Relaxed structures: amorphous Ta0.6Zn0.4O1.9 on GaN

The learned potential PET-MAD made the insulator by melting and quenching. DFT then relaxed each cell, the stacks only partly.

A periodic stack with two interfaces, and hydrogen caps where the channel is cut (Ga120H18N120O85Ta24Zn16), relaxed in r2SCAN:
383
Lattice="9.5674 5.5237 0 -9.5674 5.5237 0 0 0 46.6273" pbc="T T T"
Ga -1.632 2.745 0.029
Ga 3.153 5.51 0.041
Ga -4.79 8.249 0.002
Ga -1.606 8.259 0.026
Ga 1.554 8.268 0.006
Ga 4.768 8.259 0.028
Ga 1.55 2.769 0.087
Ga -0.015 5.527 0.062
N 3.163 1.83 0.621
N -4.81 4.6 0.58
N -1.615 4.59 0.638
N 4.78 4.588 0.59
N 3.159 7.36 0.632
N -1.594 10.115 0.618
N 1.577 10.117 0.623
N -0.037 1.832 0.671
N 1.565 4.599 0.706
N 6.359 7.344 0.678
N -3.2 7.356 0.666
N -0.022 7.358 0.683
Ga -0.008 1.839 2.607
Ga -7.973 4.604 2.575
Ga -4.79 4.607 2.561
Ga -1.598 4.602 2.591
Ga 1.589 4.604 2.625
Ga 4.786 4.6 2.574
Ga -6.38 7.359 2.58
Ga -3.189 7.363 2.599
Ga -0.002 7.367 2.611
Ga 3.183 7.367 2.591
Ga 6.378 7.362 2.607
Ga -1.592 10.126 2.581
N 0 0 3.237
N -4.784 2.762 3.237
N -1.595 2.762 3.237
N 1.595 2.762 3.237
N 4.784 2.762 3.237
N -6.378 5.524 3.237
N -3.189 5.524 3.237
N 0 5.524 3.237
N 3.189 5.524 3.237
N 6.378 5.524 3.237
N -1.595 8.286 3.237
N 1.595 8.286 3.237
Ga 0 0 5.194
Ga -4.784 2.762 5.194
Ga -1.595 2.762 5.194
Ga 1.595 2.762 5.194
Ga 4.784 2.762 5.194
Ga -6.378 5.524 5.194
Ga -3.189 5.524 5.194
Ga 0 5.524 5.194
Ga 3.189 5.524 5.194
Ga 6.378 5.524 5.194
Ga -1.595 8.286 5.194
Ga 1.595 8.286 5.194
N -3.189 1.841 5.835
N 0 1.841 5.835
N 3.189 1.841 5.835
N -7.973 4.603 5.835
N -4.784 4.603 5.835
N -1.595 4.603 5.835
N 1.595 4.603 5.835
N 4.784 4.603 5.835
N 7.973 4.603 5.835
N -3.189 7.365 5.835
N 0 7.365 5.835
N 3.189 7.365 5.835
Ga -3.189 1.841 7.792
Ga 0 1.841 7.792
Ga 3.189 1.841 7.792
Ga -7.973 4.603 7.792
Ga -4.784 4.603 7.792
Ga -1.595 4.603 7.792
Ga 1.595 4.603 7.792
Ga 4.784 4.603 7.792
Ga 7.973 4.603 7.792
Ga -3.189 7.365 7.792
Ga 0 7.365 7.792
Ga 3.189 7.365 7.792
N 0 0 8.432
N -4.784 2.762 8.432
N -1.595 2.762 8.432
N 1.595 2.762 8.432
N 4.784 2.762 8.432
N -6.378 5.524 8.432
N -3.189 5.524 8.432
N 0 5.524 8.432
N 3.189 5.524 8.432
N 6.378 5.524 8.432
N -1.595 8.286 8.432
N 1.595 8.286 8.432
Ga 0 0 10.389
Ga -4.784 2.762 10.389
Ga -1.595 2.762 10.389
Ga 1.595 2.762 10.389
Ga 4.784 2.762 10.389
Ga -6.378 5.524 10.389
Ga -3.189 5.524 10.389
Ga 0 5.524 10.389
Ga 3.189 5.524 10.389
Ga 6.378 5.524 10.389
Ga -1.595 8.286 10.389
Ga 1.595 8.286 10.389
N -3.189 1.841 11.029
N 0 1.841 11.029
N 3.189 1.841 11.029
N -7.973 4.603 11.029
N -4.784 4.603 11.029
N -1.595 4.603 11.029
N 1.595 4.603 11.029
N 4.784 4.603 11.029
N 7.973 4.603 11.029
N -3.189 7.365 11.029
N 0 7.365 11.029
N 3.189 7.365 11.029
H -3.189 1.841 12.049
H 0 1.841 12.049
H 3.189 1.841 12.049
H -7.973 4.603 12.049
H -1.595 4.603 12.049
H 4.784 4.603 12.049
H -3.189 7.365 12.049
H 0 7.365 12.049
H 3.189 7.365 12.049
H -3.189 1.841 16.009
H 0 1.841 16.009
H 3.189 1.841 16.009
H -7.973 4.603 16.009
H -1.595 4.603 16.009
H 4.784 4.603 16.009
H -3.189 7.365 16.009
H 0 7.365 16.009
H 3.189 7.365 16.009
N -3.189 1.841 17.029
N 0 1.841 17.029
N 3.189 1.841 17.029
N -7.973 4.603 17.029
N -4.784 4.603 17.029
N -1.595 4.603 17.029
N 1.595 4.603 17.029
N 4.784 4.603 17.029
N 7.973 4.603 17.029
N -3.189 7.365 17.029
N 0 7.365 17.029
N 3.189 7.365 17.029
Ga 0 0 17.669
Ga -4.784 2.762 17.669
Ga -1.595 2.762 17.669
Ga 1.595 2.762 17.669
Ga 4.784 2.762 17.669
Ga -6.378 5.524 17.669
Ga -3.189 5.524 17.669
Ga 0 5.524 17.669
Ga 3.189 5.524 17.669
Ga 6.378 5.524 17.669
Ga -1.595 8.286 17.669
Ga 1.595 8.286 17.669
N 0 0 19.626
N -4.784 2.762 19.626
N -1.595 2.762 19.626
N 1.595 2.762 19.626
N 4.784 2.762 19.626
N -6.378 5.524 19.626
N -3.189 5.524 19.626
N 0 5.524 19.626
N 3.189 5.524 19.626
N 6.378 5.524 19.626
N -1.595 8.286 19.626
N 1.595 8.286 19.626
Ga -3.189 1.841 20.266
Ga 0 1.841 20.266
Ga 3.189 1.841 20.266
Ga -7.973 4.603 20.266
Ga -4.784 4.603 20.266
Ga -1.595 4.603 20.266
Ga 1.595 4.603 20.266
Ga 4.784 4.603 20.266
Ga 7.973 4.603 20.266
Ga -3.189 7.365 20.266
Ga 0 7.365 20.266
Ga 3.189 7.365 20.266
N -3.189 1.841 22.223
N 0 1.841 22.223
N 3.189 1.841 22.223
N -7.973 4.603 22.223
N -4.784 4.603 22.223
N -1.595 4.603 22.223
N 1.595 4.603 22.223
N 4.784 4.603 22.223
N 7.973 4.603 22.223
N -3.189 7.365 22.223
N 0 7.365 22.223
N 3.189 7.365 22.223
Ga 0 0 22.863
Ga -4.784 2.762 22.863
Ga -1.595 2.762 22.863
Ga 1.595 2.762 22.863
Ga 4.784 2.762 22.863
Ga -6.378 5.524 22.863
Ga -3.189 5.524 22.863
Ga 0 5.524 22.863
Ga 3.189 5.524 22.863
Ga 6.378 5.524 22.863
Ga -1.595 8.286 22.863
Ga 1.595 8.286 22.863
N 0 0 24.82
N -4.784 2.762 24.82
N -1.595 2.762 24.82
N 1.595 2.762 24.82
N 4.784 2.762 24.82
N -6.378 5.524 24.82
N -3.189 5.524 24.82
N 0 5.524 24.82
N 3.189 5.524 24.82
N 6.378 5.524 24.82
N -1.595 8.286 24.82
N 1.595 8.286 24.82
Ga 0.003 1.857 25.426
Ga 3.187 7.362 25.448
Ga -1.603 10.121 25.442
Ga -3.174 1.835 25.497
Ga -7.966 4.599 25.457
Ga -4.778 4.616 25.464
Ga -1.597 4.609 25.475
Ga 1.592 4.608 25.494
Ga 4.791 4.605 25.486
Ga -6.375 7.365 25.467
Ga -3.182 7.366 25.489
Ga -0.005 7.366 25.465
N 0.035 1.884 27.336
N -4.761 4.632 27.398
N -1.586 4.62 27.414
N 4.814 4.621 27.444
N -6.361 7.361 27.396
N -3.148 7.38 27.445
N -0.002 7.372 27.406
N 3.2 7.366 27.386
N -1.587 10.126 27.364
N 1.591 10.11 27.419
N -3.137 1.838 27.499
N 1.597 4.626 27.49
Ga -0.002 0.041 27.878
Ga 1.63 2.747 28.038
Ga -4.761 2.796 27.953
Ga 1.592 8.267 28.016
Ga -1.515 2.792 28.076
Ga -6.386 5.516 28.074
Ga -3.162 5.534 28.108
Ga -0.025 5.545 28.09
Ga 3.221 5.529 28.063
Ga 6.434 5.495 28.138
Ga -4.769 8.281 28.067
Ga -1.57 8.322 28.074
O -0.291 0.355 29.666
O 4.538 8.286 29.786
O 1.544 2.602 29.876
O -1.118 3.091 29.86
O -6.352 5.461 29.866
O -3.166 5.56 29.944
O 3.418 5.665 29.938
O -0.265 5.898 29.92
O 1.623 7.937 29.888
O -4.776 8.239 29.875
O -1.187 8.597 29.936
O 6.625 5.143 29.969
Zn -4.776 6.422 30.559
Zn 4.936 4.402 30.782
Ta 3.318 7.417 30.804
Zn -2.036 4.461 31.016
Ta 0.229 2.228 31.103
Ta 8.422 4.904 31.058
Ta -0.118 7.314 31.145
Zn -7.218 5.195 31.538
O -1.622 1.362 31.624
O 0.593 0.461 31.89
O -0.035 9.124 31.982
O 4.641 6.684 32.059
O 1.522 6.822 32.219
O 2.985 8.915 32.157
O -0.346 3.753 32.282
O -5.695 6.365 32.335
O -3.196 3.597 32.38
O 6.963 4.853 32.495
O 1.727 2.638 32.648
O 4.533 3.689 32.58
O -1.243 6.71 32.553
Ta 6.35 7.343 32.556
Ta 3.547 2.37 33.294
Ta 2.013 8.118 33.653
Ta 0.607 3.719 33.998
Ta 6.813 4.747 34.344
O 6.51 6.811 34.327
O -7.501 4.434 34.421
O -2.456 8.443 34.398
O 0 5.388 34.63
Ta -1.318 6.83 34.58
O 0.28 8.12 34.592
O 3.173 7.259 34.707
O 2.453 3.618 34.843
O -0.321 2.527 34.93
O -2.936 5.817 34.896
O 8.573 5.138 34.96
O -5.243 7.448 35.022
O 5.173 4.822 35.349
Ta 0.667 10.126 35.63
Zn 4.323 6.68 36.145
Ta 3.931 3.519 36.227
O -8.425 6.117 36.586
Ta -3.649 6.439 36.559
O -1.564 7.128 36.564
Zn -0.603 1.743 36.656
O 0.651 8.908 37.047
O -5.419 5.673 37.102
O -4.052 8.197 37.062
O 3.56 5.22 37.211
O 4.831 8.162 37.264
O 7.886 5.922 37.498
O 3.027 2.934 37.78
O -0.332 3.088 37.929
O -3.201 5.16 37.919
Zn -7.043 6.582 37.91
Ta -4.87 4.111 38.29
Ta -0.369 7.896 38.267
O 0.023 6.059 38.455
O -6.711 4.204 38.867
O -1.811 8.833 38.897
O 5.608 4.837 39.021
Ta 0.043 4.333 39.176
Ta 3.733 4.547 39.163
Ta 7.508 5.319 39.155
O 0.767 8.43 39.668
O -7.465 6.426 39.791
O 1.734 3.999 39.887
O 3.393 6.166 39.94
O -4.419 3.608 40.134
O 6.827 6.862 40.072
O -0.325 10.78 40.059
Ta 1.539 10.154 40.245
O 4.146 3.282 40.53
O -1.185 4.289 40.503
Zn 4.906 7.073 40.528
Zn -2.471 3.043 40.867
Zn 2.405 2.408 41.023
O -7 4.318 41.816
Zn -4.966 4.524 41.901
Zn 4.699 4.281 42.151
O 5.085 6.259 42.388
O 1.378 1.348 42.507
O -4.6 6.341 42.451
O -3.319 3.42 42.626
O -1.618 1.135 42.721
O 1.228 6.302 42.667
O -3.218 8.967 42.739
O -0.089 9.142 42.728
O 2.879 3.603 42.776
O -1.624 6.567 42.79
O -0.074 3.704 42.97
Ta -3.368 7.211 43.521
Ta -0.074 1.823 43.583
Zn 7.833 4.527 43.567
Ta -0.048 7.456 43.561
Zn -1.792 4.538 43.69
Ta 1.576 4.712 43.67
Ta 6.122 7.209 43.656
Zn 1.661 10.013 43.698
Zn 3.082 1.8 43.886
O -6.632 5.565 44.699
O 0.01 0.23 44.761
O -1.723 2.68 44.793
O -3.032 5.648 44.782
O 0.054 5.641 44.836
O 6.569 5.63 44.763
O -4.73 7.893 44.805
O -1.613 8.165 44.797
O 1.275 8.295 44.805
O 1.351 2.853 44.865
O 2.836 5.334 44.88
O 4.909 7.931 44.851
Ga -6.418 5.513 46.528
Ga -0.004 0.008 46.622
Ga -3.198 5.527 46.61
Ga 6.386 5.52 46.619

A periodic stack with two interfaces, and hydrogen caps where the channel is cut (Ga120H18N120O85Ta24Zn16), relaxed in r2SCAN:
383
Lattice="9.5674 5.5237 0 -9.5674 5.5237 0 0 0 45.8692" pbc="T T T"
Ga 4.705 2.754 0.005
Ga -6.434 5.543 0.013
Ga 3.166 5.543 -0.002
Ga 6.34 5.504 0.01
Ga 9.508 5.536 0.039
Ga -1.637 8.316 0.015
Ga 1.573 8.287 0.021
Ga 4.765 8.288 0.049
Ga 1.562 2.782 0.056
N -0.048 1.867 0.633
N -4.806 4.625 0.595
N -1.628 4.622 0.649
N 1.561 4.644 0.617
N 4.735 4.598 0.636
N -3.241 7.379 0.635
N -0.033 7.369 0.605
N 6.358 7.358 0.625
N 1.546 10.128 0.63
N 3.142 1.844 0.698
N 7.928 4.614 0.703
N 3.17 7.372 0.681
Ga -0.009 1.846 2.59
Ga 3.187 1.843 2.613
Ga -4.784 4.611 2.576
Ga -1.597 4.607 2.588
Ga 1.59 4.614 2.58
Ga 4.778 4.601 2.587
Ga 7.965 4.603 2.613
Ga -3.197 7.368 2.584
Ga -0.005 7.364 2.573
Ga 3.186 7.363 2.607
Ga 6.38 7.361 2.586
Ga 1.587 10.126 2.588
N 0 0 3.237
N -4.784 2.762 3.237
N -1.595 2.762 3.237
N 1.595 2.762 3.237
N 4.784 2.762 3.237
N -6.378 5.524 3.237
N -3.189 5.524 3.237
N 0 5.524 3.237
N 3.189 5.524 3.237
N 6.378 5.524 3.237
N -1.595 8.286 3.237
N 1.595 8.286 3.237
Ga 0 0 5.194
Ga -4.784 2.762 5.194
Ga -1.595 2.762 5.194
Ga 1.595 2.762 5.194
Ga 4.784 2.762 5.194
Ga -6.378 5.524 5.194
Ga -3.189 5.524 5.194
Ga 0 5.524 5.194
Ga 3.189 5.524 5.194
Ga 6.378 5.524 5.194
Ga -1.595 8.286 5.194
Ga 1.595 8.286 5.194
N -3.189 1.841 5.835
N 0 1.841 5.835
N 3.189 1.841 5.835
N -7.973 4.603 5.835
N -4.784 4.603 5.835
N -1.595 4.603 5.835
N 1.595 4.603 5.835
N 4.784 4.603 5.835
N 7.973 4.603 5.835
N -3.189 7.365 5.835
N 0 7.365 5.835
N 3.189 7.365 5.835
Ga -3.189 1.841 7.792
Ga 0 1.841 7.792
Ga 3.189 1.841 7.792
Ga -7.973 4.603 7.792
Ga -4.784 4.603 7.792
Ga -1.595 4.603 7.792
Ga 1.595 4.603 7.792
Ga 4.784 4.603 7.792
Ga 7.973 4.603 7.792
Ga -3.189 7.365 7.792
Ga 0 7.365 7.792
Ga 3.189 7.365 7.792
N 0 0 8.432
N -4.784 2.762 8.432
N -1.595 2.762 8.432
N 1.595 2.762 8.432
N 4.784 2.762 8.432
N -6.378 5.524 8.432
N -3.189 5.524 8.432
N 0 5.524 8.432
N 3.189 5.524 8.432
N 6.378 5.524 8.432
N -1.595 8.286 8.432
N 1.595 8.286 8.432
Ga 0 0 10.389
Ga -4.784 2.762 10.389
Ga -1.595 2.762 10.389
Ga 1.595 2.762 10.389
Ga 4.784 2.762 10.389
Ga -6.378 5.524 10.389
Ga -3.189 5.524 10.389
Ga 0 5.524 10.389
Ga 3.189 5.524 10.389
Ga 6.378 5.524 10.389
Ga -1.595 8.286 10.389
Ga 1.595 8.286 10.389
N -3.189 1.841 11.029
N 0 1.841 11.029
N 3.189 1.841 11.029
N -7.973 4.603 11.029
N -4.784 4.603 11.029
N -1.595 4.603 11.029
N 1.595 4.603 11.029
N 4.784 4.603 11.029
N 7.973 4.603 11.029
N -3.189 7.365 11.029
N 0 7.365 11.029
N 3.189 7.365 11.029
H -3.189 1.841 12.049
H 0 1.841 12.049
H 3.189 1.841 12.049
H -7.973 4.603 12.049
H -1.595 4.603 12.049
H 4.784 4.603 12.049
H -3.189 7.365 12.049
H 0 7.365 12.049
H 3.189 7.365 12.049
H -3.189 1.841 16.009
H 0 1.841 16.009
H 3.189 1.841 16.009
H -7.973 4.603 16.009
H -1.595 4.603 16.009
H 4.784 4.603 16.009
H -3.189 7.365 16.009
H 0 7.365 16.009
H 3.189 7.365 16.009
N -3.189 1.841 17.029
N 0 1.841 17.029
N 3.189 1.841 17.029
N -7.973 4.603 17.029
N -4.784 4.603 17.029
N -1.595 4.603 17.029
N 1.595 4.603 17.029
N 4.784 4.603 17.029
N 7.973 4.603 17.029
N -3.189 7.365 17.029
N 0 7.365 17.029
N 3.189 7.365 17.029
Ga 0 0 17.669
Ga -4.784 2.762 17.669
Ga -1.595 2.762 17.669
Ga 1.595 2.762 17.669
Ga 4.784 2.762 17.669
Ga -6.378 5.524 17.669
Ga -3.189 5.524 17.669
Ga 0 5.524 17.669
Ga 3.189 5.524 17.669
Ga 6.378 5.524 17.669
Ga -1.595 8.286 17.669
Ga 1.595 8.286 17.669
N 0 0 19.626
N -4.784 2.762 19.626
N -1.595 2.762 19.626
N 1.595 2.762 19.626
N 4.784 2.762 19.626
N -6.378 5.524 19.626
N -3.189 5.524 19.626
N 0 5.524 19.626
N 3.189 5.524 19.626
N 6.378 5.524 19.626
N -1.595 8.286 19.626
N 1.595 8.286 19.626
Ga -3.189 1.841 20.266
Ga 0 1.841 20.266
Ga 3.189 1.841 20.266
Ga -7.973 4.603 20.266
Ga -4.784 4.603 20.266
Ga -1.595 4.603 20.266
Ga 1.595 4.603 20.266
Ga 4.784 4.603 20.266
Ga 7.973 4.603 20.266
Ga -3.189 7.365 20.266
Ga 0 7.365 20.266
Ga 3.189 7.365 20.266
N -3.189 1.841 22.223
N 0 1.841 22.223
N 3.189 1.841 22.223
N -7.973 4.603 22.223
N -4.784 4.603 22.223
N -1.595 4.603 22.223
N 1.595 4.603 22.223
N 4.784 4.603 22.223
N 7.973 4.603 22.223
N -3.189 7.365 22.223
N 0 7.365 22.223
N 3.189 7.365 22.223
Ga 0 0 22.863
Ga -4.784 2.762 22.863
Ga -1.595 2.762 22.863
Ga 1.595 2.762 22.863
Ga 4.784 2.762 22.863
Ga -6.378 5.524 22.863
Ga -3.189 5.524 22.863
Ga 0 5.524 22.863
Ga 3.189 5.524 22.863
Ga 6.378 5.524 22.863
Ga -1.595 8.286 22.863
Ga 1.595 8.286 22.863
N 0 0 24.82
N -4.784 2.762 24.82
N -1.595 2.762 24.82
N 1.595 2.762 24.82
N 4.784 2.762 24.82
N -6.378 5.524 24.82
N -3.189 5.524 24.82
N 0 5.524 24.82
N 3.189 5.524 24.82
N 6.378 5.524 24.82
N -1.595 8.286 24.82
N 1.595 8.286 24.82
Ga 0.002 1.837 25.447
Ga 4.785 4.601 25.45
Ga -6.378 7.359 25.433
Ga -1.585 10.128 25.437
Ga -3.181 1.846 25.47
Ga -4.779 4.603 25.462
Ga -1.586 4.605 25.457
Ga 1.598 4.607 25.497
Ga -3.18 7.361 25.482
Ga 0.011 7.368 25.486
Ga 3.189 7.365 25.457
Ga 1.596 10.118 25.503
N -3.134 1.846 27.442
N 0.037 1.822 27.372
N -4.745 4.592 27.402
N -1.54 4.604 27.387
N 4.824 4.575 27.386
N -6.359 7.334 27.35
N 3.228 7.349 27.376
N 0.048 7.374 27.444
N -1.545 10.132 27.355
N 1.631 4.605 27.504
N -3.14 7.346 27.475
N 1.621 10.095 27.503
Ga 1.631 2.723 28.012
Ga -1.52 2.771 28.032
Ga -6.333 5.511 28.038
Ga 6.426 5.507 27.974
Ga -4.781 8.248 27.986
Ga -1.544 8.321 28.041
Ga 4.812 8.267 28.028
Ga -9.551 5.527 28.059
Ga -3.141 5.476 28.057
Ga 0.017 5.541 28.091
Ga 3.266 5.534 28.069
Ga 1.677 8.232 28.147
O 1.662 2.317 29.817
O 4.489 2.687 29.808
O -1.073 2.968 29.827
O 6.56 5.247 29.79
O 4.638 8.28 29.839
O -0.25 0.203 29.912
O -3.012 5.085 29.871
O -6.108 5.639 29.873
O -0.281 5.749 29.942
O 3.676 5.705 29.856
O -1.301 8.647 29.863
O 1.841 7.862 29.973
Zn 4.838 4.403 30.683
Zn 0.117 7.59 30.784
Zn -4.686 4.455 30.932
Ta 0.135 1.899 31.086
Ta -1.506 4.709 31.078
Ta 7.887 4.673 31.053
Ta -6.235 7.168 31.054
Ta 3.526 7.283 31.15
O -2.809 3.509 31.924
O -1.372 0.923 32.001
O 1.666 1.186 31.974
O 3.241 3.418 31.958
O 0.064 3.652 31.96
O 6.338 4.044 32.036
O -4.745 6.396 32.057
O 3.504 8.947 32.057
O 2.266 6.1 32.163
O -1.875 6.176 32.207
O 5.069 6.679 32.22
O -0.416 9.056 32.232
Ta 2.245 4.527 33.25
Ta -2.877 2.224 33.376
Zn 5.358 5.034 33.39
Ta -3.355 6.849 33.482
Zn 3.321 9.034 33.982
O 1.47 8.071 34.102
O -2.176 8.193 34.152
Ta -0.336 8.703 34.165
O -1.427 2.799 34.297
O -4.213 3.131 34.272
O 3.698 4.885 34.251
O 1.892 2.764 34.383
O -6.625 5.403 34.367
O 6.708 5.969 34.425
O -4.87 7.612 34.433
O 0.974 5.284 34.588
O -3.012 5.571 34.659
O -0.516 10.31 34.989
Zn 0.12 3.441 35.197
Ta -6.517 6.98 35.223
O 3.447 7.503 35.492
Zn -3.883 4.35 35.795
Ta 1.738 6.81 35.77
O -0.172 7.563 35.879
Ta 7.403 5.225 36.138
O 1.514 1.158 36.459
O 5.592 5.372 36.742
O -5.239 5.504 36.665
Zn 4.824 7.179 36.739
O -3.311 2.931 36.957
O 2.327 5.376 36.954
O -1.258 0.972 37.105
O 3.829 2.473 37.078
O -0.306 3.494 37.105
O -1.789 9.17 37.115
O 1.673 8.127 37.276
Zn 4.006 4.378 37.352
Ta -0.222 8.231 37.903
Zn 0.741 4.851 38.035
Ta 0.718 0.887 38.119
Ta -1.845 2.844 38.198
O -0.465 6.381 38.224
Ta -5.408 6.484 38.233
O 0.393 10.164 38.345
O 4.031 7.116 38.713
Zn 2.798 8.631 38.869
O -7.159 6.62 38.99
O -2.177 4.35 39.089
O -3.873 6.951 39.211
O -0.292 2.003 39.305
O 5.043 4.479 39.269
O -5.449 4.607 39.297
O 6.679 7.137 39.367
Zn -2.022 6.152 39.551
O 1.111 8.091 39.659
O -1.381 8.248 39.676
O 1.511 4.554 39.761
Ta 5.148 6.236 39.892
Zn -3.291 8.71 40.088
Ta -0.015 7.693 41.119
Ta -4.992 4.699 41.172
Zn -0.389 1.654 41.297
Ta 1.429 4.56 41.542
O -1.302 6.268 41.461
O 7.775 5.959 41.611
O 4.423 6.36 41.615
O -3.268 4.273 41.653
O 3.383 8.912 41.718
O 1.423 1.307 41.78
O -0.262 3.686 41.795
O -5.294 6.401 41.782
O 1.483 6.482 41.849
O 2.998 3.65 41.964
O -3.286 9.089 41.958
O -0.218 9.174 42.095
Ta 2.724 1.728 42.982
Zn 4.676 4.478 42.999
Ta -1.678 4.616 42.989
Ta 7.846 4.736 43.014
Ta 3.263 7.436 43.098
Zn -3.334 7.522 43.22
O 4.516 2.665 44.012
O -1.867 3.122 44.036
O 6.273 5.318 44.039
O -0.264 5.387 43.972
O -3.011 5.712 43.966
O 3.31 5.682 43.991
O 1.647 2.777 44.112
O 9.092 5.535 44.128
O -6.635 5.751 44.081
O 1.84 8.086 44.072
O 4.618 8.169 44.078
O -1.819 8.465 44.081
Ga -0.042 5.533 45.819
Ga -1.638 2.781 45.861
Ga -3.204 5.556 45.853
